Relaxed surfaces of ScY2NO3 (R3m)

Miller indices refer to the conventional cell with roughly a = 3.5 Å, c = 27.3 Å. A slab's termination, or an adsorbate's site, needn't be the most stable one. Unless it was free, the lattice is the bulk crystal's, which may come from another functional.

A (10-17) slab (5 N, 15 O, 5 Sc and 10 Y atoms), relaxed in r2SCAN with the first 14 atoms held:
35
Lattice="3.5177 0 0 -1.7588 11.5184 0 0 0 26.9037" pbc="T T F"
Sc 1.759 1.891 11.338
O 0 2.613 12.062
O 0 5.417 12.444
N 0 8.574 12.549
Y 1.759 10.268 12.511
O 1.759 0.262 12.616
Y 1.759 6.789 12.659
Sc 0 3.771 13.735
O 1.759 4.493 14.459
O 1.759 7.297 14.841
Y 1.759 0.63 14.908
N 1.759 10.454 14.946
O 0 2.142 15.013
Y 0 8.669 15.056
O 0 1.559 7.61
Y 1.759 6.482 7.825
Y 1.759 3.046 7.88
N 0 4.707 7.894
O 0 7.829 7.904
Sc 0 0.124 8.936
O 1.759 0.728 9.694
O 1.759 3.47 10.029
Y 0 8.373 10.028
O 1.759 9.912 10.09
N 1.759 6.658 10.159
Y 0 4.87 10.261
Sc 1.759 5.606 16.206
O 0 6.316 16.93
N 1.759 0.742 17.226
Y 0 2.515 17.193
O 1.759 3.849 17.251
O 0 9.239 17.252
Y 1.759 10.644 17.352
Sc 0 7.651 18.483
O 1.759 7.897 19.249

A (11-20) slab (6 N, 18 O, 6 Sc and 12 Y atoms), relaxed in r2SCAN:
42
Lattice="6.0928 0 0 2.0309 9.0635 0 0 0 24.0941" pbc="T T F"
O 6.24 2.064 7.44
O 1.626 7.143 7.615
Sc 0.146 0.047 7.654
Y 2.151 3.062 7.773
Y 5.896 5.866 7.82
O 4.091 9.046 7.797
N 3.994 4.503 7.913
Y 5.151 2.932 9.231
N 7.092 4.49 9.179
Y 2.915 5.97 9.238
O 5.184 0.288 9.388
O 3.055 2.092 9.408
Sc 5.161 9.054 9.409
O 5.064 6.956 9.457
O 6.152 2.134 11.14
O 1.968 7.023 11.126
Sc 0.073 0.047 11.15
O 2.103 0.135 11.185
Y 2.099 3.066 11.236
N 4.038 4.528 11.283
Y 5.992 5.885 11.27
N 7.084 4.528 12.811
Y 2.946 5.885 12.824
Sc 3.12 0.047 12.944
O 5.15 0.135 12.909
Y 5.145 3.066 12.858
O 3.106 2.134 12.954
O 5.015 7.023 12.968
O 2.018 6.956 14.637
O 2.137 0.288 14.707
O 6.102 2.092 14.686
Sc 2.115 9.054 14.685
Y 2.105 2.932 14.863
N 4.046 4.49 14.915
Y 5.962 5.97 14.856
N 7.041 4.503 16.182
Y 5.197 3.062 16.321
Y 2.85 5.866 16.274
O 7.137 9.046 16.297
Sc 3.192 0.047 16.44
O 4.672 7.143 16.479
O 3.194 2.064 16.655

A (10-14) slab (4 N, 12 O, 4 Sc and 8 Y atoms), relaxed in r2SCAN with the first 14 atoms held:
28
Lattice="3.5177 0 0 0 9.932 0 0 0 25.3726" pbc="T T F"
O 1.759 3.168 10.43
Y 0 4.447 10.969
Sc 1.759 1.259 11.285
N 1.759 6.206 11.294
Y 0 7.859 11.666
O 1.759 9.301 12.132
O 0 1.784 12.163
O 0 4.413 13.21
Y 1.759 5.693 13.749
Sc 0 2.505 14.065
N 0 7.452 14.074
Y 1.759 9.105 14.446
O 0 0.615 14.912
O 1.759 3.03 14.943
O 0 1.869 7.576
Y 1.759 3.164 8.241
Sc 0 0.123 8.521
N 0 4.894 8.596
O 0 8.047 8.848
Y 1.759 6.489 8.916
O 1.759 0.553 9.377
O 1.759 5.716 15.87
Y 0 6.869 16.565
N 1.759 8.641 16.711
Sc 1.759 3.807 16.981
Y 0 0.446 17.129
O 1.759 1.777 17.486
O 0 4.577 17.555

A (1 0 -1 10) slab (6 N, 18 O, 6 Sc and 12 Y atoms), relaxed in r2SCAN with the first 18 atoms held:
42
Lattice="3.5177 0 0 0 13.6111 0 0 0 28.5407" pbc="T T F"
Y 1.759 6.164 11.87
N 0 4.503 12.206
Sc 1.759 11.323 12.19
Y 1.759 2.765 12.628
O 0 1.377 12.659
O 0 12.16 12.777
O 1.759 9.943 13.736
Y 0 8.437 13.899
N 1.759 6.776 14.235
Sc 0 13.595 14.219
O 1.759 3.65 14.687
Y 0 5.038 14.657
O 1.759 0.822 14.805
O 0 12.216 15.764
Y 1.759 10.709 15.927
Sc 1.759 2.257 16.247
N 0 9.048 16.263
Y 1.759 7.311 16.685
O 0 2.946 7.803
Y 1.759 1.668 7.943
N 0 13.48 8.318
O 0 10.338 8.639
Y 1.759 11.892 8.591
Y 0 4.029 9.726
O 1.759 5.408 9.844
Sc 0 9.144 10.145
N 1.759 2.181 10.236
Y 0 0.519 10.569
O 1.759 12.635 10.649
O 1.759 9.84 10.831
O 0 7.71 11.75
O 0 5.923 16.887
O 0 3.055 16.977
O 1.759 0.695 17.66
Y 0 12.984 17.821
N 1.759 11.181 18.212
Sc 0 4.546 18.267
Y 0 9.645 18.574
O 1.759 8.136 18.825
O 1.759 4.984 19.125
Sc 1.759 6.738 20.29
O 0 6.905 21.052
